Relaxed structures from a DFT study of these cases:
- the reaction Ga* + Hacac(g) → Ga(acac)* + H* (on O) at a top Ga atom (originally bonded to 3 O) on bare β-Ga2O3(010)
- a top Ga atom (originally bonded to 3 O) carrying 1 acac (the surface has 1 H on its O atoms) on bare β-Ga2O3(010)

They can include metastable forms and reference structures, such as a clean host or a free molecule. Learned potentials proposed many of the starting structures, and made any amorphous part.

A slab (C5Ga48H8O74), relaxed in r2SCAN+rVV10 with the first 40 atoms held:
135
Lattice="11.595 0 0 -2.9132 11.8541 0 0 0 27.5" pbc="T T F"
O 1.456 0.069 6.014
O 7.253 0.069 6.014
O 1.499 3.641 6.036
O 7.296 3.641 6.036
O 4.134 3.983 6
O 9.931 3.983 6
O -1.263 7.878 6
O 4.535 7.878 6
O 1.372 8.219 6.035
O 7.17 8.219 6.035
O 1.416 11.791 6.014
O 7.213 11.791 6.014
Ga 1.415 1.8 6.404
Ga 7.213 1.8 6.404
Ga -0.049 4.481 6.366
Ga 5.748 4.481 6.366
Ga 2.92 7.38 6.366
Ga 8.718 7.38 6.366
Ga 1.456 10.06 6.404
Ga 7.253 10.06 6.404
Ga 4.34 0.983 7.488
Ga 10.137 0.983 7.488
Ga 3.006 4.064 7.471
Ga 8.803 4.064 7.471
Ga -0.135 7.796 7.471
Ga 5.663 7.796 7.471
Ga -1.469 10.877 7.488
Ga 4.329 10.877 7.488
O 0.099 5.854 7.574
O 5.896 5.854 7.574
O 2.772 6.006 7.574
O 8.57 6.006 7.574
O 0.068 2.008 7.723
O 5.866 2.008 7.723
O 2.818 2.07 7.684
O 8.616 2.07 7.684
O 0.053 9.79 7.684
O 5.85 9.79 7.684
O 2.803 9.852 7.722
O 8.6 9.852 7.722
O 4.469 7.785 9.046
O 1.496 0.002 9.085
O 4.287 -0.001 9.084
O 10.094 0.018 9.099
O 1.547 3.874 9.131
O 7.355 3.873 9.115
O 4.184 4.066 9.052
O 9.978 4.079 9.052
O -1.321 7.804 9.053
O 1.313 7.99 9.137
O 7.091 7.988 9.116
O 4.371 11.823 9.142
Ga 0 4.924 9.196
Ga 5.805 4.911 9.188
Ga 2.86 6.928 9.194
Ga 8.649 6.958 9.185
Ga 1.563 9.956 9.221
Ga 7.326 9.967 9.247
Ga 1.322 1.906 9.254
Ga 7.132 1.882 9.254
Ga 3.001 3.992 10.537
Ga 8.778 4.04 10.532
Ga -0.147 7.845 10.537
Ga 5.65 7.828 10.535
Ga 4.321 1.014 10.589
Ga 10.099 1.022 10.631
O 2.779 2.054 10.644
Ga -1.481 10.864 10.597
O 8.555 2.064 10.66
O 2.796 5.893 10.691
O 5.81 5.916 10.697
O 0.03 5.951 10.702
O 8.623 5.96 10.697
O 0.098 9.82 10.68
O 5.891 9.801 10.682
O 2.731 10.016 10.73
O 8.526 9.966 10.732
Ga 4.361 10.869 10.729
O 0.141 1.84 10.751
O 5.94 1.854 10.751
O 10.035 3.981 12.019
O 4.373 7.879 12.008
O 1.445 3.833 12.134
O 4.224 3.908 12.097
O 7.275 3.897 12.086
O -1.402 7.975 12.09
O 1.357 8.002 12.103
O 7.126 7.983 12.106
O 9.999 0.024 12.19
O 4.225 0.079 12.227
Ga 1.525 9.997 12.202
O -1.367 11.77 12.234
Ga -0.04 4.962 12.295
Ga 5.753 4.958 12.309
Ga 2.863 6.88 12.274
Ga 8.656 6.924 12.305
Ga 7.301 9.96 12.321
Ga 1.173 1.856 12.402
Ga 7.105 1.916 12.362
O 4.399 11.816 12.359
Ga 8.716 4.144 13.348
Ga 4.315 1.523 13.371
Ga 2.848 4.132 13.384
Ga -0.041 7.717 13.372
Ga 5.674 7.733 13.357
Ga -1.499 10.336 13.367
Ga 10.025 1.198 13.625
O 2.801 9.861 13.646
O 8.588 2.337 13.68
O 5.786 9.524 13.744
O 0.044 1.871 13.843
O 5.922 1.987 13.807
O 2.748 2.293 13.784
O 2.821 5.866 13.774
O 8.661 5.871 13.774
O -0.017 5.997 13.785
O 5.743 6.007 13.781
O 0.089 9.565 13.79
O 8.479 9.873 13.786
Ga 4.48 10.789 13.892
H 2.307 9.902 14.473
O 9.162 0.025 14.892
O 3.775 11.11 15.64
H 11.395 0.779 15.985
H 8.569 10.877 15.968
C 6.624 11.572 16.086
C 8.059 11.729 16.433
C 4.342 10.982 16.784
C 5.708 11.102 17.023
H 8.224 11.714 17.507
H 2.883 9.757 17.722
C 3.401 10.7 17.912
H 2.641 11.483 17.938
H 6.067 10.902 18.022
H 3.908 10.649 18.872

A slab (C5Ga48H8O74), relaxed in r2SCAN+rVV10 with the first 40 atoms held:
135
Lattice="11.595 0 0 -2.9132 11.8541 0 0 0 27.5" pbc="T T F"
O 1.456 0.069 6.014
O 7.253 0.069 6.014
O 1.499 3.641 6.036
O 7.296 3.641 6.036
O 4.134 3.983 6
O 9.931 3.983 6
O -1.263 7.878 6
O 4.535 7.878 6
O 1.372 8.219 6.035
O 7.17 8.219 6.035
O 1.416 11.791 6.014
O 7.213 11.791 6.014
Ga 1.415 1.8 6.404
Ga 7.213 1.8 6.404
Ga -0.049 4.481 6.366
Ga 5.748 4.481 6.366
Ga 2.92 7.38 6.366
Ga 8.718 7.38 6.366
Ga 1.456 10.06 6.404
Ga 7.253 10.06 6.404
Ga 4.34 0.983 7.488
Ga 10.137 0.983 7.488
Ga 3.006 4.064 7.471
Ga 8.803 4.064 7.471
Ga -0.135 7.796 7.471
Ga 5.663 7.796 7.471
Ga -1.469 10.877 7.488
Ga 4.329 10.877 7.488
O 0.099 5.854 7.574
O 5.896 5.854 7.574
O 2.772 6.006 7.574
O 8.57 6.006 7.574
O 0.068 2.008 7.723
O 5.866 2.008 7.723
O 2.818 2.07 7.684
O 8.616 2.07 7.684
O 0.053 9.79 7.684
O 5.85 9.79 7.684
O 2.803 9.852 7.722
O 8.6 9.852 7.722
O 9.997 4.075 9.045
O 1.497 0.007 9.084
O 4.288 0.004 9.086
O 10.095 0.038 9.142
O 1.558 3.87 9.137
O 7.375 3.872 9.117
O 4.192 4.057 9.053
O -1.313 7.794 9.052
O 4.488 7.781 9.053
O 1.324 7.986 9.131
O 7.111 7.987 9.115
O 4.372 11.843 9.099
Ga 1.308 1.904 9.221
Ga 7.14 1.893 9.247
Ga 0.011 4.933 9.194
Ga 5.817 4.903 9.185
Ga 2.871 6.936 9.197
Ga 8.661 6.949 9.188
Ga 1.549 9.954 9.255
Ga 7.334 9.978 9.254
Ga 3.018 4.015 10.537
Ga 8.816 4.033 10.535
Ga 5.689 7.82 10.532
Ga -0.13 7.869 10.537
Ga 4.352 0.996 10.597
O 0.092 9.806 10.644
Ga -1.45 10.847 10.589
Ga 4.367 10.838 10.631
Ga 10.105 0.991 10.729
O 0.14 1.844 10.73
O 5.94 1.894 10.732
O 2.774 2.04 10.68
O 8.575 2.059 10.683
O 2.841 5.909 10.702
O 5.843 5.901 10.697
O 8.656 5.944 10.697
O 0.076 5.968 10.69
O 5.911 9.796 10.659
O 2.73 10.022 10.751
O 8.526 10.007 10.751
O 10.093 3.981 12.008
O 4.431 7.88 12.02
O 1.514 3.858 12.103
O 4.274 3.884 12.091
O 7.34 3.877 12.106
O -1.352 7.952 12.096
O 1.427 8.028 12.135
O 7.191 7.963 12.085
O 4.238 0.091 12.235
Ga 1.345 1.863 12.203
O -1.354 11.782 12.227
O 4.468 11.836 12.19
Ga 7.166 1.9 12.321
Ga 5.81 4.937 12.306
Ga 0.008 4.981 12.274
Ga 2.912 6.898 12.295
Ga 8.714 6.903 12.309
O 10.068 0.044 12.359
Ga 7.362 9.944 12.362
Ga 1.699 10.005 12.403
Ga 5.751 7.716 13.348
Ga 4.37 1.525 13.366
Ga 2.912 4.143 13.372
Ga 8.793 4.128 13.357
Ga 0.024 7.729 13.383
Ga -1.443 10.338 13.371
O 0.07 2 13.646
Ga 4.442 10.663 13.625
O 8.681 2.337 13.745
O 5.879 9.524 13.68
O 5.987 1.987 13.786
O 2.782 2.295 13.79
O 2.89 5.863 13.785
O 8.726 5.854 13.781
O 0.053 5.994 13.774
O 5.808 5.99 13.774
O 0.124 9.568 13.784
O 8.545 9.872 13.806
O 2.829 9.99 13.844
Ga 9.987 1.071 13.892
H 0.565 1.959 14.473
O 5.308 11.837 14.891
O 10.698 0.742 15.638
H 5.906 0.987 15.968
H 3.074 11.085 15.987
C 7.849 0.286 16.087
C 6.414 0.134 16.434
C 10.135 0.863 16.784
C 8.768 0.749 17.024
H 6.249 0.149 17.509
H 0.045 2.037 17.717
C 11.079 1.121 17.914
H 0.209 0.305 17.956
H 8.412 0.944 18.025
H 10.57 1.204 18.87

A slab (C5Ga48H8O74), relaxed in r2SCAN+rVV10 with the first 40 atoms held:
135
Lattice="11.595 0 0 -2.9132 11.8541 0 0 0 27.5" pbc="T T F"
O 1.456 0.069 6.014
O 7.253 0.069 6.014
O 1.499 3.641 6.036
O 7.296 3.641 6.036
O 4.134 3.983 6
O 9.931 3.983 6
O -1.263 7.878 6
O 4.535 7.878 6
O 1.372 8.219 6.035
O 7.17 8.219 6.035
O 1.416 11.791 6.014
O 7.213 11.791 6.014
Ga 1.415 1.8 6.404
Ga 7.213 1.8 6.404
Ga -0.049 4.481 6.366
Ga 5.748 4.481 6.366
Ga 2.92 7.38 6.366
Ga 8.718 7.38 6.366
Ga 1.456 10.06 6.404
Ga 7.253 10.06 6.404
Ga 4.34 0.983 7.488
Ga 10.137 0.983 7.488
Ga 3.006 4.064 7.471
Ga 8.803 4.064 7.471
Ga -0.135 7.796 7.471
Ga 5.663 7.796 7.471
Ga -1.469 10.877 7.488
Ga 4.329 10.877 7.488
O 0.099 5.854 7.574
O 5.896 5.854 7.574
O 2.772 6.006 7.574
O 8.57 6.006 7.574
O 0.068 2.008 7.723
O 5.866 2.008 7.723
O 2.818 2.07 7.684
O 8.616 2.07 7.684
O 0.053 9.79 7.684
O 5.85 9.79 7.684
O 2.803 9.852 7.722
O 8.6 9.852 7.722
O 4.469 7.785 9.046
O 1.497 0.003 9.085
O 4.287 -0.001 9.084
O 10.095 0.018 9.1
O 1.546 3.874 9.131
O 7.355 3.873 9.115
O 4.184 4.066 9.052
O 9.978 4.08 9.052
O -1.321 7.804 9.053
O 1.312 7.99 9.137
O 7.091 7.988 9.116
O 4.371 11.822 9.142
Ga 0 4.924 9.196
Ga 5.805 4.91 9.187
Ga 2.86 6.928 9.194
Ga 8.649 6.957 9.185
Ga 1.564 9.957 9.221
Ga 7.326 9.967 9.247
Ga 1.322 1.906 9.255
Ga 7.132 1.882 9.254
Ga 3.001 3.992 10.537
Ga 8.777 4.04 10.532
Ga -0.146 7.845 10.536
Ga 5.65 7.828 10.534
Ga 4.321 1.013 10.589
Ga 10.099 1.022 10.632
O 2.779 2.054 10.644
Ga -1.48 10.865 10.597
O 8.555 2.064 10.66
O 2.796 5.892 10.69
O 5.811 5.916 10.696
O 0.03 5.951 10.702
O 8.623 5.959 10.697
O 0.098 9.82 10.68
O 5.892 9.802 10.682
O 2.732 10.015 10.73
O 8.527 9.966 10.732
Ga 4.361 10.869 10.729
O 0.142 1.839 10.751
O 5.94 1.853 10.751
O 10.035 3.98 12.019
O 4.374 7.879 12.008
O 1.446 3.832 12.134
O 4.224 3.909 12.096
O 7.275 3.897 12.086
O -1.401 7.975 12.091
O 1.358 8.002 12.102
O 7.127 7.983 12.105
O 10 0.025 12.192
O 4.225 0.077 12.227
Ga 1.526 9.996 12.202
O -1.367 11.769 12.235
Ga -0.04 4.961 12.295
Ga 5.752 4.959 12.308
Ga 2.864 6.879 12.274
Ga 8.657 6.924 12.305
Ga 7.301 9.961 12.321
Ga 1.173 1.855 12.403
Ga 7.104 1.916 12.362
O 4.4 11.816 12.36
Ga 8.716 4.144 13.348
Ga 4.314 1.52 13.372
Ga 2.849 4.132 13.383
Ga -0.039 7.715 13.372
Ga 5.675 7.733 13.356
Ga -1.498 10.332 13.364
Ga 10.024 1.198 13.628
O 2.801 9.862 13.644
O 8.588 2.337 13.68
O 5.788 9.524 13.743
O 0.042 1.874 13.843
O 5.921 1.984 13.808
O 2.748 2.292 13.783
O 2.822 5.866 13.774
O 8.663 5.871 13.774
O -0.015 5.996 13.785
O 5.744 6.007 13.781
O 0.09 9.563 13.791
O 8.48 9.871 13.785
Ga 4.481 10.789 13.892
H 2.308 9.901 14.472
O 9.159 0.026 14.895
O 3.778 11.097 15.644
H 8.575 10.884 15.936
H 11.39 0.785 15.999
C 6.627 11.562 16.084
C 8.063 11.721 16.427
C 4.35 10.954 16.784
C 5.717 11.076 17.019
H 8.234 11.681 17.5
H 2.906 9.704 17.71
C 3.416 10.649 17.911
H 6.081 10.866 18.013
H 2.648 11.425 17.95
H 3.925 10.59 18.869

A slab (C5Ga48H8O74), relaxed in r2SCAN+rVV10 with the first 40 atoms held:
135
Lattice="11.595 0 0 -2.9132 11.8541 0 0 0 27.5" pbc="T T F"
O 1.456 0.069 6.014
O 7.253 0.069 6.014
O 1.499 3.641 6.036
O 7.296 3.641 6.036
O 4.134 3.983 6
O 9.931 3.983 6
O -1.263 7.878 6
O 4.535 7.878 6
O 1.372 8.219 6.035
O 7.17 8.219 6.035
O 1.416 11.791 6.014
O 7.213 11.791 6.014
Ga 1.415 1.8 6.404
Ga 7.213 1.8 6.404
Ga -0.049 4.481 6.366
Ga 5.748 4.481 6.366
Ga 2.92 7.38 6.366
Ga 8.718 7.38 6.366
Ga 1.456 10.06 6.404
Ga 7.253 10.06 6.404
Ga 4.34 0.983 7.488
Ga 10.137 0.983 7.488
Ga 3.006 4.064 7.471
Ga 8.803 4.064 7.471
Ga -0.135 7.796 7.471
Ga 5.663 7.796 7.471
Ga -1.469 10.877 7.488
Ga 4.329 10.877 7.488
O 0.099 5.854 7.574
O 5.896 5.854 7.574
O 2.772 6.006 7.574
O 8.57 6.006 7.574
O 0.068 2.008 7.723
O 5.866 2.008 7.723
O 2.818 2.07 7.684
O 8.616 2.07 7.684
O 0.053 9.79 7.684
O 5.85 9.79 7.684
O 2.803 9.852 7.722
O 8.6 9.852 7.722
O 9.988 4.087 9.047
O 4.295 0.004 9.087
O 10.087 0.038 9.142
O 1.556 3.876 9.121
O 7.365 3.872 9.118
O 4.183 4.065 9.057
O -1.309 7.793 9.056
O 4.485 7.779 9.05
O 1.319 7.986 9.127
O 7.107 7.991 9.111
O 4.369 11.837 9.107
O -1.416 11.851 9.095
Ga 1.318 1.9 9.243
Ga 0.013 4.929 9.195
Ga 5.804 4.901 9.18
Ga 2.867 6.937 9.191
Ga 8.66 6.964 9.167
Ga 7.135 1.885 9.251
Ga 1.545 9.959 9.251
Ga 7.335 9.986 9.257
Ga 2.992 4.008 10.541
Ga 8.793 4.035 10.514
Ga 5.68 7.823 10.522
Ga -0.113 7.856 10.535
Ga 4.33 1.02 10.59
Ga 4.353 10.83 10.641
Ga -1.454 10.857 10.617
Ga 10.113 0.997 10.729
O 0.134 1.867 10.724
O 5.937 1.895 10.733
O 2.775 2.057 10.662
O 8.574 2.07 10.693
O 2.832 5.913 10.692
O 5.845 5.904 10.693
O 0.069 5.955 10.699
O 8.616 5.953 10.677
O 0.092 9.803 10.665
O 5.899 9.787 10.662
O 2.731 9.981 10.741
O 8.524 9.996 10.752
O 10.038 4.099 12.01
O 4.424 7.818 12.029
O 1.533 3.895 12.086
O 4.261 3.924 12.097
O 7.324 3.878 12.124
O -1.355 7.919 12.081
O 1.392 8 12.14
O 7.164 7.97 12.083
O 4.231 0.077 12.214
Ga 8.702 6.962 12.219
O 4.439 11.816 12.203
O 10.061 0.046 12.349
Ga 1.207 1.894 12.337
Ga 7.147 1.863 12.33
Ga 5.787 4.926 12.276
Ga 0.026 4.973 12.3
Ga 2.876 6.876 12.291
O -1.383 11.802 12.255
Ga 1.669 10 12.375
Ga 7.34 9.981 12.364
Ga 8.792 4.023 13.337
Ga 5.718 7.767 13.341
Ga 4.345 1.49 13.371
Ga 2.895 4.116 13.398
Ga -0.004 7.748 13.4
Ga -1.475 10.394 13.423
O 0.002 2.208 13.643
O 5.845 9.551 13.678
Ga 4.383 10.685 13.679
Ga 10.151 1.18 13.847
O 5.956 1.996 13.77
O 2.792 2.293 13.789
O 8.647 2.274 13.758
O 8.508 5.831 13.767
O 2.921 5.852 13.792
O -0.08 6.01 13.792
O 6.009 6.021 13.767
O 0.086 9.576 13.784
O 8.548 9.759 13.77
O 2.795 9.927 13.812
H 7.482 5.914 13.946
O 5.133 11.803 14.977
O 10.587 0.495 15.561
C 7.728 0.358 16.145
H 5.815 1.176 16.076
H 2.902 11.269 16.167
C 6.297 0.316 16.554
C 10.085 0.776 16.704
C 8.72 0.829 17.004
H 0.151 1.837 17.48
H 6.172 0.385 17.633
C 11.096 1.014 17.783
H 0.133 0.128 17.871
H 8.43 1.13 18
H 10.64 1.233 18.746
